Relaxed surfaces of KC8Ta8 (I4/mmm)

Miller indices refer to the conventional cell with roughly a = 3.2 Å, c = 42.9 Å. A slab's termination, or an adsorbate's site, needn't be the most stable one. Unless it was free, the lattice is the bulk crystal's, which may come from another functional.

A (001) slab (16 C, 2 K and 16 Ta atoms), relaxed in r2SCAN with the first 24 atoms held:
34
Lattice="4.4475 0 0 0 4.4475 0 0 0 37.2756" pbc="T T F"
C 2.224 0 13.031
C 0 2.224 13.031
Ta 0 0 13.065
Ta 2.224 2.224 13.065
C 0 0 15.289
Ta 2.224 0 15.276
Ta 0 2.224 15.276
C 2.224 2.224 15.289
C 2.224 0 17.494
C 0 2.224 17.494
Ta 0 0 17.55
Ta 2.224 2.224 17.55
Ta 2.224 0 19.726
Ta 0 2.224 19.726
C 0 0 19.782
C 2.224 2.224 19.782
Ta 0 0 22
C 2.224 0 21.987
C 0 2.224 21.987
Ta 2.224 2.224 22
C 0 0 24.245
Ta 2.224 0 24.211
Ta 0 2.224 24.211
C 2.224 2.224 24.245
K 0 0 7.796
C 0 0 10.721
C 2.224 2.224 10.714
Ta 2.224 0 10.938
Ta 0 2.224 10.939
Ta 0 0 26.337
Ta 2.224 2.224 26.337
C 2.224 0 26.561
C 0 2.224 26.554
K 0 2.224 29.48

A (001) slab (8 C, 1 K and 8 Ta atoms), relaxed in r2SCAN with the first 10 atoms held:
17
Lattice="3.1449 0 0 0 3.1449 0 0 0 34.3397" pbc="T T F"
C 1.572 1.572 13.031
Ta 0 0 13.065
C 0 0 15.289
Ta 1.572 1.572 15.276
C 1.572 1.572 17.494
Ta 0 0 17.55
Ta 1.572 1.572 19.726
C 0 0 19.782
Ta 0 0 22
C 1.572 1.572 21.987
K 0 0 7.844
C 0 0 10.726
Ta 1.572 1.572 10.933
C 0 0 24.238
Ta 1.572 1.572 24.206
Ta 0 0 26.329
C 1.572 1.572 26.525
